Relaxed structures: F-43m SiGe(110) on Pnma CaTiO3(001)

2 cells of SiGe(110) on 1 of CaTiO3(001), with [001] along [100]; the film is strained by −1.6% and −2.6% in the plane and +1.3% along its normal. The learned potential PET-MAD placed the film on the substrate, for up to three pairs of terminations. DFT then relaxed up to 6 Å on each side of the interface, with the rest of the substrate held and the rest of the film rigid, and the same atoms of each slab alone.

The interface (14 Ca, 24 Ge, 4 H, 42 O, 24 Si and 14 Ti atoms), relaxed in r2SCAN+rVV10:
122
Lattice="5.4441 0 0 0 7.62 0 0 0 56" pbc="T T F"
O 1.772 0.066 6.696
O 1.772 3.748 6.696
O 5.259 5.718 7.17
Ca 2.885 5.718 7.396
Ca 2.925 1.909 7.606
O 5.277 1.907 7.634
Ti 0.283 3.86 7.623
Ti 0.284 7.574 7.622
O 3.809 4.017 8.704
O 3.809 7.417 8.704
O 1.051 7.368 9.249
O 1.05 4.062 9.251
O 2.573 1.905 9.882
Ti 2.793 0.005 10.257
Ca 0.244 1.906 10.332
Ti 2.794 3.811 10.258
Ca 5.234 5.717 10.274
O 2.837 5.715 10.672
O 4.298 0.312 11.406
O 4.297 3.498 11.406
O 1.579 0.304 11.843
O 1.579 3.506 11.843
O 0.099 5.715 12.557
Ca 2.947 1.905 12.921
Ti 0 0 12.965
Ti 0 3.81 12.965
Ca 2.497 5.715 13.009
O 5.345 1.905 13.373
O 3.865 4.114 14.087
O 3.865 7.316 14.087
O 1.143 4.114 14.524
O 1.143 7.316 14.524
O 2.623 1.905 15.238
Ti 2.722 0 15.646
Ti 2.722 3.81 15.646
Ca 5.219 5.715 15.602
Ca 0.225 1.905 15.69
O 2.821 5.715 16.054
O 4.302 0.304 16.768
O 4.302 3.506 16.768
O 1.579 0.304 17.205
O 1.579 3.506 17.205
O 0.099 5.715 17.919
Ti 0 0 18.327
Ca 2.947 1.905 18.284
Ti 0 3.81 18.327
Ca 2.497 5.715 18.371
O 5.345 1.905 18.735
O 3.845 4.095 19.43
O 3.845 7.334 19.43
O 1.147 4.07 19.934
O 1.147 7.359 19.934
O 2.635 1.904 20.713
Ca 5.19 5.714 20.887
Ca 0.188 1.904 20.988
Ti 2.722 3.829 21.012
Ti 2.722 7.599 21.013
O 2.809 5.714 21.371
O 4.47 0.122 21.973
O 4.47 3.687 21.973
O 1.855 0.169 22.809
O 1.855 3.638 22.809
O 0.069 5.714 23.235
Ti 0.077 0.01 23.471
O 5.379 1.904 23.522
Ti 0.077 3.798 23.471
Ca 2.878 5.713 23.781
Ca 2.994 1.903 23.991
O 4.134 3.894 24.878
O 4.134 7.528 24.877
Ge 0.972 1.896 26.24
Ge 1.025 5.706 26.218
Si 4.991 3.836 26.369
Si 4.99 7.578 26.369
Si 2.15 1.896 28.292
Ge 3.563 3.797 28.296
Si 2.17 5.706 28.286
Ge 3.563 7.615 28.296
Ge 0.864 1.896 30.298
Si 4.912 3.8 30.265
Ge 0.864 5.706 30.286
Si 4.912 7.612 30.266
Si 2.198 1.894 32.26
Ge 3.589 3.799 32.26
Si 2.198 5.704 32.26
Ge 3.589 7.609 32.26
Ge 0.867 1.894 34.241
Si 4.92 3.799 34.241
Ge 0.867 5.704 34.241
Si 4.92 7.609 34.241
Si 2.198 1.894 36.222
Ge 3.589 3.799 36.222
Si 2.198 5.704 36.222
Ge 3.589 7.609 36.222
Ge 0.867 1.894 38.203
Si 4.92 3.799 38.203
Ge 0.867 5.704 38.203
Si 4.92 7.609 38.203
Si 2.198 1.894 40.184
Ge 3.589 3.799 40.184
Si 2.198 5.704 40.184
Ge 3.589 7.609 40.184
Ge 0.867 1.894 42.165
Si 4.92 3.799 42.165
Ge 0.867 5.704 42.165
Si 4.92 7.609 42.165
Si 2.198 1.896 44.143
Ge 3.591 3.8 44.142
Si 2.198 5.706 44.143
Ge 3.591 7.61 44.142
Ge 0.87 1.897 46.122
Si 4.917 3.802 46.125
Ge 0.87 5.707 46.122
Si 4.917 7.612 46.125
Si 2.2 1.901 48.095
Ge 3.573 3.806 48.081
Si 2.2 5.711 48.095
Ge 3.573 7.616 48.081
H 1.288 1.903 49.276
H 4.5 3.808 49.308
H 1.288 5.713 49.276
H 4.5 7.618 49.308

The slab of Pnma CaTiO3(001) alone (14 Ca, 42 O and 14 Ti atoms), relaxed in r2SCAN+rVV10:
70
Lattice="5.4441 0 0 0 7.62 0 0 0 32" pbc="T T F"
O 1.772 0.066 7.055
O 1.772 3.748 7.056
O 5.259 5.718 7.53
Ca 2.885 5.718 7.755
Ca 2.925 1.909 7.966
O 5.277 1.907 7.993
Ti 0.283 3.86 7.983
Ti 0.284 7.574 7.981
O 3.809 4.017 9.063
O 3.809 7.417 9.063
O 1.05 4.062 9.611
O 1.051 7.368 9.608
O 2.573 1.905 10.241
Ti 2.793 0.005 10.616
Ti 2.794 3.811 10.618
Ca 5.234 5.717 10.634
Ca 0.244 1.906 10.691
O 2.837 5.715 11.032
O 4.298 0.312 11.765
O 4.297 3.498 11.766
O 1.579 0.304 12.202
O 1.579 3.506 12.202
O 0.099 5.715 12.916
Ti 0 0 13.324
Ca 2.947 1.905 13.28
Ti 0 3.81 13.324
Ca 2.497 5.715 13.368
O 5.345 1.905 13.732
O 3.865 4.114 14.446
O 3.865 7.316 14.446
O 1.143 4.114 14.883
O 1.143 7.316 14.883
O 2.623 1.905 15.598
Ti 2.722 0 16.006
Ca 0.225 1.905 16.049
Ti 2.722 3.81 16.006
Ca 5.219 5.715 15.962
O 2.821 5.715 16.414
O 4.302 0.304 17.128
O 4.302 3.506 17.128
O 1.579 0.304 17.565
O 1.579 3.506 17.565
O 0.099 5.715 18.279
Ca 2.947 1.905 18.643
Ti 0 0 18.687
Ti 0 3.81 18.687
Ca 2.497 5.715 18.731
O 5.345 1.905 19.095
O 3.885 4.109 19.793
O 3.885 7.321 19.793
O 1.164 4.124 20.255
O 1.164 7.306 20.256
O 2.63 1.905 20.985
Ca 5.223 5.715 21.32
Ca 0.242 1.905 21.375
Ti 2.675 3.814 21.385
Ti 2.675 7.615 21.385
O 2.903 5.715 21.763
O 4.42 0.253 22.395
O 4.42 3.556 22.395
O 1.664 0.197 22.953
O 1.664 3.613 22.953
Ti 5.192 0.049 24.021
Ti 5.192 3.761 24.021
O 0.186 5.715 23.999
Ca 2.547 5.715 24.034
Ca 2.592 1.905 24.252
O 0.22 1.905 24.464
O 3.706 3.873 24.949
O 3.706 7.557 24.95

The strained slab of F-43m SiGe(110) alone (24 Ge, 4 H and 24 Si atoms), relaxed in r2SCAN+rVV10:
52
Lattice="5.4441 0 0 0 7.62 0 0 0 38.4" pbc="T T F"
Ge 1.097 1.889 7.537
Ge 1.096 5.698 7.537
Si 5.339 3.793 8.329
Si 5.339 7.604 8.329
Si 2.127 1.888 9.782
Si 2.127 5.697 9.782
Ge 3.544 3.793 9.864
Ge 3.544 7.603 9.864
Ge 0.845 1.887 11.817
Ge 0.846 5.698 11.817
Si 4.886 3.793 11.86
Si 4.886 7.603 11.86
Si 2.154 1.887 13.826
Ge 3.545 3.792 13.826
Si 2.154 5.697 13.826
Ge 3.545 7.602 13.826
Ge 0.823 1.887 15.807
Si 4.876 3.792 15.807
Ge 0.823 5.697 15.807
Si 4.876 7.602 15.807
Si 2.154 1.887 17.788
Ge 3.545 3.792 17.788
Si 2.154 5.697 17.788
Ge 3.545 7.602 17.788
Ge 0.823 1.887 19.769
Si 4.876 3.792 19.769
Ge 0.823 5.697 19.769
Si 4.876 7.602 19.769
Si 2.154 1.887 21.75
Ge 3.545 3.792 21.75
Si 2.154 5.697 21.75
Ge 3.545 7.602 21.75
Ge 0.823 1.887 23.731
Si 4.876 3.792 23.731
Ge 0.823 5.697 23.731
Si 4.876 7.602 23.731
Si 2.154 1.889 25.709
Ge 3.547 3.793 25.708
Si 2.154 5.699 25.709
Ge 3.547 7.603 25.708
Ge 0.826 1.89 27.688
Si 4.873 3.795 27.691
Ge 0.826 5.7 27.688
Si 4.873 7.605 27.691
Ge 3.529 3.799 29.647
Ge 3.529 7.609 29.647
Si 2.156 1.894 29.661
Si 2.156 5.704 29.661
H 1.244 1.896 30.841
H 1.244 5.705 30.841
H 4.456 3.801 30.874
H 4.456 7.611 30.874
